Relaxed structures: I4/mmm Sr2ZnN2(110) on R-3c Al2O3(01-12)

2 cells of Sr2ZnN2(110) on 3 of Al2O3(01-12), with [1-1-1] along [20-2-1]; the film is strained by +4.4% and +0.5% in the plane and −1.2% along its normal. The learned potential PET-MAD placed the film on the substrate, for up to three pairs of terminations. DFT then relaxed up to 6 Å on each side of the interface, with the rest of the substrate held and the rest of the film rigid, and the same atoms of each slab alone.

The interface (60 Al, 36 N, 90 O, 36 Sr and 18 Zn atoms), relaxed in r2SCAN+rVV10:
240
Lattice="4.7491 5.1145 0 -9.4981 5.1145 0 0 0 53.76" pbc="T T F"
O -1.608 1.017 7.151
O -5.515 3.575 7.153
O -0.766 3.575 7.153
O -6.357 6.132 7.151
O -1.608 6.132 7.151
O -5.515 8.689 7.153
Al -0.135 0.123 7.56
Al -2.239 2.68 7.56
Al -4.884 5.237 7.56
Al -0.135 5.237 7.56
Al -6.988 7.795 7.56
Al -2.239 7.795 7.56
O 0.93 1.597 8.066
O -3.304 4.154 8.066
O 1.445 4.154 8.066
O -3.819 6.712 8.066
O 0.93 6.712 8.066
O -3.304 9.268 8.066
Al -4.731 3.032 8.842
Al 0.019 3.032 8.842
Al -7.141 5.589 8.841
Al -2.392 5.589 8.841
Al 2.357 5.589 8.841
Al -4.731 8.146 8.842
O -1.639 2.291 9.29
O -5.484 4.849 9.291
O -0.735 4.849 9.291
O 4.014 4.849 9.291
O -6.388 7.406 9.29
O -1.639 7.406 9.29
O -4.013 3.118 10.568
O 0.736 3.118 10.568
O -7.86 5.676 10.567
O -3.111 5.676 10.567
O 1.638 5.676 10.567
O -4.013 8.232 10.568
Al -2.373 2.348 10.953
Al -4.75 4.905 10.954
Al -0.001 4.905 10.954
Al -7.122 7.462 10.953
Al -2.373 7.463 10.953
Al -4.75 10.02 10.954
O -0.92 1.233 11.661
O -6.203 3.791 11.661
O -1.454 3.791 11.661
O 3.295 3.791 11.661
O -5.669 6.348 11.661
O -0.92 6.348 11.661
Al -4.749 2.676 12.369
Al 0 2.676 12.369
Al -7.124 5.233 12.369
Al -2.375 5.233 12.369
Al 2.375 5.233 12.369
Al -4.749 7.79 12.369
O -3.102 1.909 12.724
O 1.647 1.909 12.724
O -4.022 4.466 12.724
O 0.727 4.466 12.724
O -3.102 7.023 12.724
O -4.022 9.58 12.724
O -0.727 2.763 14.069
O -6.396 5.32 14.069
O -1.647 5.32 14.069
O 3.102 5.32 14.069
O -5.476 7.878 14.069
O -0.727 7.878 14.069
Al -2.374 1.996 14.425
Al -4.749 4.553 14.425
Al 0 4.553 14.425
Al -7.124 7.11 14.425
Al -2.374 7.11 14.425
Al -4.749 9.668 14.425
O -3.295 3.438 15.133
O 1.454 3.438 15.133
O -8.578 5.995 15.133
O -3.829 5.995 15.133
O 0.92 5.995 15.133
O -3.295 8.553 15.133
Al 0 2.323 15.841
Al -7.124 4.881 15.841
Al -2.374 4.881 15.841
Al 2.374 4.881 15.841
Al -4.749 7.438 15.841
Al 0 7.438 15.841
O -1.647 1.556 16.196
O -5.476 4.113 16.196
O -0.727 4.113 16.196
O -6.396 6.671 16.196
O -1.647 6.671 16.196
O -5.476 9.228 16.196
O -4.022 2.411 17.541
O 0.727 2.411 17.541
O -7.851 4.968 17.541
O -3.102 4.968 17.541
O 1.647 4.968 17.541
O -4.022 7.525 17.541
Al -2.375 1.643 17.897
Al -4.749 4.201 17.897
Al 0 4.201 17.897
Al -7.124 6.758 17.897
Al -2.374 6.758 17.897
Al -4.749 9.315 17.897
O -0.923 0.531 18.572
O -1.458 3.092 18.592
O -5.667 5.636 18.584
O -0.921 5.644 18.616
O -6.203 8.198 18.579
O -1.448 8.194 18.589
Al 0.001 1.966 19.268
Al -7.115 4.502 19.309
Al 2.372 4.522 19.267
Al -4.73 7.054 19.303
Al -0.019 7.107 19.346
Al -2.384 4.536 19.353
O -4.013 3.762 19.738
O 0.721 3.763 19.676
O -7.859 6.306 19.664
O -3.089 6.312 19.738
O 1.629 6.322 19.681
O -4.002 8.841 19.68
O -0.791 2.045 20.92
O 3.133 4.595 20.902
O -6.402 4.57 20.979
O -5.439 7.119 20.965
O -0.697 7.182 21.039
O -1.673 4.595 21.056
Al -7.045 6.318 21.329
Al -2.443 1.345 21.37
Al -0.048 3.868 21.365
Al -4.738 8.838 21.372
Al -4.807 3.82 21.497
Al -2.315 6.404 21.48
O 1.444 2.663 22.038
O -8.613 5.205 22.073
O 0.965 5.253 22.128
O -3.273 2.718 22.329
O -3.341 7.781 22.35
O -3.832 5.232 22.376
Al -0.038 1.569 22.487
Al 2.416 4.169 22.477
Al -7.236 4.232 23.017
Al -2.254 4.244 23.021
O -6.465 5.899 23.032
Al -4.869 6.7 23.042
O -5.657 8.418 23.031
O -0.66 3.239 23.116
O 3.225 5.818 23.108
O -1.509 5.921 23.13
Al 0.087 6.757 23.073
O -5.611 3.332 23.241
N -7.899 4.468 24.993
Zn -0.427 5.007 25.043
N 0.711 6.455 24.977
Sr -1.527 2.033 25.121
Zn -6.722 5.912 25.059
N -4.935 6.609 25.116
N -2.192 4.314 25.157
Sr -2.549 7.082 25.152
Sr -5.574 9.003 25.226
Sr -4.504 3.916 25.32
Zn 1.198 2.896 27.608
N -0.474 2.062 27.705
N 2.867 3.723 27.747
Sr -1.952 4.609 27.79
Sr 1.797 6.216 27.847
Sr -5.125 6.359 27.783
N -4.294 3.719 27.944
N -2.787 7.211 27.902
Sr -4.082 9.835 27.85
Zn -1.164 8.015 27.976
Sr -0.677 2.114 30.481
Sr -3.996 3.702 30.48
Sr 3.128 3.702 30.48
N -1.608 4.662 30.48
Zn -7.085 5.467 30.481
Zn 0.038 5.467 30.481
N -5.445 6.286 30.479
N 1.679 6.286 30.479
Sr -3.052 7.228 30.481
N -3.982 9.776 30.48
N -0.42 2.104 33.164
Zn 1.226 2.909 33.165
N -4.257 3.729 33.163
N 2.866 3.729 33.163
Sr -1.864 4.671 33.165
Sr -5.183 6.259 33.164
Sr 1.94 6.259 33.164
N -2.795 7.219 33.164
Zn -1.149 8.024 33.165
Sr -4.239 9.785 33.165
Sr -0.677 2.114 35.849
Sr -3.996 3.702 35.848
Sr 3.128 3.702 35.848
N -1.608 4.662 35.848
Zn -7.085 5.467 35.849
Zn 0.038 5.467 35.849
N -5.445 6.286 35.847
N 1.679 6.286 35.847
Sr -3.052 7.228 35.849
N -3.982 9.776 35.848
N -0.42 2.104 38.532
Zn 1.226 2.909 38.533
N -4.257 3.729 38.531
N 2.866 3.729 38.531
Sr -1.864 4.671 38.532
Sr -5.183 6.259 38.532
Sr 1.94 6.259 38.532
N -2.795 7.219 38.532
Zn -1.149 8.024 38.533
Sr -4.239 9.785 38.532
Sr -0.677 2.114 41.216
Sr -3.996 3.702 41.215
Sr 3.128 3.702 41.215
N -1.608 4.662 41.215
Zn -7.085 5.467 41.216
Zn 0.038 5.467 41.216
N -5.445 6.286 41.215
N 1.679 6.286 41.215
Sr -3.052 7.228 41.216
N -3.982 9.776 41.215
N -0.462 2.185 43.919
Zn 1.221 2.912 43.92
N -4.221 3.644 43.916
N 2.902 3.644 43.916
Sr -1.847 4.672 43.877
Sr -5.205 6.261 43.876
Sr 1.918 6.261 43.876
N -2.837 7.299 43.919
Zn -1.153 8.026 43.92
Sr -4.221 9.787 43.877
Sr -0.754 2.091 46.524
Sr -3.931 3.734 46.522
Sr 3.192 3.734 46.522
N -8.774 4.729 46.475
N -1.65 4.729 46.475
N -5.411 6.198 46.474
N 1.712 6.198 46.474
Sr -3.129 7.206 46.524
Zn -7.091 5.465 46.595
Zn 0.032 5.465 46.595

The strained slab of I4/mmm Sr2ZnN2(110) alone (36 N, 36 Sr and 18 Zn atoms), relaxed in r2SCAN+rVV10:
90
Lattice="4.7491 5.1145 0 -9.4981 5.1145 0 0 0 34.56" pbc="T T F"
Zn -7.092 5.454 6.536
Zn 0.032 5.454 6.536
Sr -0.751 2.077 6.593
Sr -3.933 3.719 6.593
Sr 3.189 3.721 6.594
N -1.652 4.721 6.648
N -5.407 6.186 6.649
N 1.717 6.186 6.649
Sr -3.127 7.192 6.591
N -4.027 9.836 6.648
N -0.462 2.166 9.21
Zn 1.22 2.899 9.207
N -4.221 3.632 9.21
N 2.902 3.632 9.21
Sr -1.844 4.663 9.243
Sr -5.212 6.247 9.243
Sr 1.912 6.248 9.244
N -2.837 7.28 9.209
Zn -1.154 8.013 9.206
Sr -4.219 9.775 9.243
Sr -0.679 2.1 11.914
Sr -3.998 3.689 11.913
Sr 3.126 3.689 11.913
N -1.609 4.648 11.913
Zn -7.087 5.453 11.914
Zn 0.037 5.453 11.914
N -5.446 6.273 11.912
N 1.677 6.273 11.912
Sr -3.053 7.215 11.914
N -3.984 9.763 11.913
N -0.422 2.091 14.597
Zn 1.224 2.896 14.598
N -4.259 3.716 14.596
N 2.865 3.716 14.596
Sr -1.866 4.658 14.597
Sr -5.185 6.246 14.597
Sr 1.939 6.246 14.597
N -2.797 7.205 14.597
Zn -1.15 8.011 14.598
Sr -4.241 9.772 14.597
Sr -0.679 2.1 17.281
Sr -3.998 3.689 17.28
Sr 3.126 3.689 17.28
N -1.609 4.648 17.28
Zn -7.087 5.453 17.281
Zn 0.037 5.453 17.281
N -5.446 6.273 17.28
N 1.677 6.273 17.28
Sr -3.053 7.215 17.281
N -3.984 9.763 17.28
N -0.422 2.091 19.964
Zn 1.224 2.896 19.965
N -4.259 3.716 19.963
N 2.865 3.716 19.963
Sr -1.866 4.658 19.965
Sr -5.185 6.246 19.964
Sr 1.939 6.246 19.964
N -2.797 7.205 19.964
Zn -1.15 8.011 19.965
Sr -4.241 9.772 19.965
Sr -0.679 2.1 22.649
Sr -3.998 3.689 22.648
Sr 3.126 3.689 22.648
N -1.609 4.648 22.648
Zn -7.087 5.453 22.649
Zn 0.037 5.453 22.649
N -5.446 6.273 22.647
N 1.677 6.273 22.647
Sr -3.053 7.215 22.649
N -3.984 9.763 22.648
N -4.223 3.631 25.349
N 2.901 3.631 25.349
Sr -1.848 4.659 25.31
Sr -5.207 6.248 25.309
Sr 1.917 6.248 25.309
Sr -4.223 9.774 25.31
N -0.464 2.171 25.351
Zn 1.22 2.898 25.352
N -2.838 7.286 25.351
Zn -1.155 8.013 25.352
N -1.652 4.716 27.907
N -5.413 6.185 27.906
N 1.711 6.185 27.906
N -4.026 9.831 27.907
Sr -0.756 2.078 27.956
Sr -3.933 3.721 27.955
Sr 3.191 3.721 27.955
Zn -7.093 5.451 28.028
Zn 0.031 5.451 28.028
Sr -3.13 7.192 27.956
